Relaxed structures: Cmc21 BaMgF4(010) on P63/mmc LaSeF(10-12)

2 cells of BaMgF4(010) on 1 of LaSeF(10-12), with [100] along [1-210]; the film is strained by +2.4% and −4.9% in the plane and +1.3% along its normal. The learned potential PET-MAD placed the film on the substrate, for up to three pairs of terminations. DFT then relaxed up to 6 Å on each side of the interface, with the rest of the substrate held and the rest of the film rigid, and the same atoms of each slab alone.

The interface (12 Ba, 62 F, 14 La, 12 Mg and 14 Se atoms), relaxed in r2SCAN+rVV10:
114
Lattice="4.2054 0 0 0 10.9627 0 0 0 53.76" pbc="T T F"
F 2.107 9.999 7.209
Se 2.1 2.071 7.674
La 0 4.221 7.717
Se 4.202 7.38 7.897
F 2.102 5.147 8.141
La 0.004 10.403 8.161
F 0.003 1.192 9.972
La 2.103 6.835 9.991
Se 2.104 9.865 10.505
Se 4.2 4.351 10.567
La 2.106 1.96 10.943
F 0.003 7.522 11.034
F 2.103 3.621 12.793
La 0 9.102 12.793
Se 0 1.283 13.246
Se 2.103 6.765 13.246
La 0 4.428 13.7
F 2.103 9.909 13.7
La 2.103 0.559 15.515
F 0 6.041 15.515
Se 2.103 3.703 15.968
Se 0 9.185 15.968
F 0 1.366 16.422
La 2.103 6.847 16.422
La 0 2.979 18.236
F 2.103 8.46 18.236
Se 2.103 0.642 18.69
Se 0 6.123 18.69
F 2.103 3.786 19.144
La 0 9.267 19.144
F 0 10.914 20.822
La 2.102 5.488 20.971
Se 4.204 3.073 21.434
Se 2.102 8.54 21.461
La 2.102 0.663 21.816
F 4.204 6.244 21.96
Se 4.204 10.886 23.82
La 4.203 7.873 23.914
Se 2.101 5.424 24.135
F 2.101 2.191 24.243
La 4.204 3.249 24.413
F 2.101 8.541 24.919
Ba 2.1 0.061 26.33
F 4.203 1.783 26.329
F 4.203 7.171 26.375
F 4.202 4.273 26.708
F 4.203 9.837 26.953
Ba 2.1 5.699 27.41
F 2.099 2.888 27.922
Mg 4.201 2.75 28.002
Mg 4.204 8.315 28.025
F 2.099 8.246 28.104
F 4.202 6.573 28.938
F 4.201 1.127 28.961
F 4.202 3.897 29.538
F 4.201 9.248 29.692
F 2.099 5.549 30.43
Mg 4.202 0.046 30.535
F 2.098 0.095 30.58
Mg 4.201 5.54 30.588
Ba 2.098 2.893 31.406
Ba 2.098 8.461 31.43
F 4.201 1.51 31.79
F 4.201 6.992 31.79
F 4.201 4.379 32.135
F 4.201 9.86 32.135
F 2.099 1.638 33.683
F 2.099 7.119 33.683
F 2.098 4.25 34.027
F 2.098 9.731 34.027
Ba 4.202 0.197 34.412
Ba 4.202 5.678 34.412
Mg 2.099 2.788 35.241
Mg 2.099 8.27 35.241
F 4.202 2.805 35.343
F 4.202 8.286 35.343
F 2.099 1.096 36.191
F 2.099 6.577 36.191
F 2.1 3.835 36.843
F 2.1 9.317 36.843
F 4.202 0.065 37.689
F 4.202 5.546 37.689
Mg 2.099 0.047 37.791
Mg 2.099 5.529 37.791
Ba 4.201 2.937 38.62
Ba 4.201 8.419 38.62
F 2.098 1.51 39.005
F 2.098 6.992 39.005
F 2.099 4.379 39.35
F 2.099 9.86 39.35
F 4.202 1.638 40.898
F 4.202 7.119 40.898
F 4.201 4.25 41.242
F 4.201 9.731 41.242
Ba 2.099 0.197 41.627
Ba 2.099 5.678 41.627
Mg 4.203 2.793 42.458
Mg 4.203 8.274 42.458
F 2.099 2.818 42.575
F 2.099 8.3 42.575
F 4.2 1.123 43.447
F 4.2 6.604 43.447
F 4.201 3.897 44.027
F 4.201 9.379 44.027
F 2.097 0.102 44.96
F 2.097 5.583 44.96
Mg 4.201 0.075 45.093
Mg 4.201 5.557 45.093
Ba 2.095 2.96 45.723
Ba 2.095 8.441 45.723
F 4.199 1.605 46.203
F 4.199 7.086 46.203
F 4.2 4.322 46.565
F 4.2 9.803 46.565

The strained slab of Cmc21 BaMgF4(010) alone (12 Ba, 48 F and 12 Mg atoms), relaxed in r2SCAN+rVV10:
72
Lattice="4.2054 0 0 0 10.9627 0 0 0 33.6" pbc="T T F"
F 4.201 1.564 6.759
F 4.201 7.045 6.76
F 4.2 4.327 7.112
F 4.2 9.808 7.112
Ba 2.098 0.2 7.594
Ba 2.098 5.681 7.597
Mg 4.201 2.8 8.222
Mg 4.201 8.282 8.222
F 2.098 2.829 8.368
F 2.098 8.31 8.368
F 4.2 1.15 9.297
F 4.2 6.632 9.298
F 4.2 3.853 9.868
F 4.2 9.334 9.869
F 2.097 0.067 10.743
F 2.097 5.548 10.742
Mg 4.199 0.041 10.858
Mg 4.199 5.522 10.859
Ba 2.096 2.921 11.672
Ba 2.096 8.402 11.671
F 4.199 1.5 12.073
F 4.199 6.982 12.073
F 4.199 4.369 12.418
F 4.199 9.851 12.418
F 2.097 1.628 13.966
F 2.097 7.109 13.966
F 2.096 4.24 14.31
F 2.096 9.722 14.31
Ba 4.199 0.187 14.695
Ba 4.199 5.668 14.695
Mg 2.097 2.779 15.524
Mg 2.097 8.26 15.524
F 4.2 2.795 15.626
F 4.2 8.277 15.626
F 2.097 1.086 16.474
F 2.097 6.567 16.474
F 2.098 3.826 17.126
F 2.098 9.307 17.126
F 4.2 0.055 17.972
F 4.2 5.536 17.972
Mg 2.097 0.037 18.074
Mg 2.097 5.519 18.074
Ba 4.199 2.928 18.903
Ba 4.199 8.409 18.903
F 2.096 1.5 19.288
F 2.096 6.982 19.288
F 2.097 4.369 19.633
F 2.097 9.851 19.633
F 4.2 1.628 21.181
F 4.2 7.109 21.181
F 4.199 4.24 21.524
F 4.199 9.722 21.524
Ba 2.097 0.187 21.91
Ba 2.097 5.668 21.91
Mg 4.201 2.783 22.741
Mg 4.201 8.264 22.741
F 2.097 2.809 22.857
F 2.097 8.29 22.857
F 4.198 1.113 23.73
F 4.198 6.594 23.73
F 4.199 3.887 24.309
F 4.199 9.369 24.309
F 2.095 0.092 25.243
F 2.095 5.573 25.243
Mg 4.199 0.066 25.376
Mg 4.199 5.547 25.376
Ba 2.093 2.95 26.006
Ba 2.093 8.431 26.006
F 4.197 1.595 26.485
F 4.197 7.077 26.485
F 4.198 4.312 26.848
F 4.198 9.793 26.848
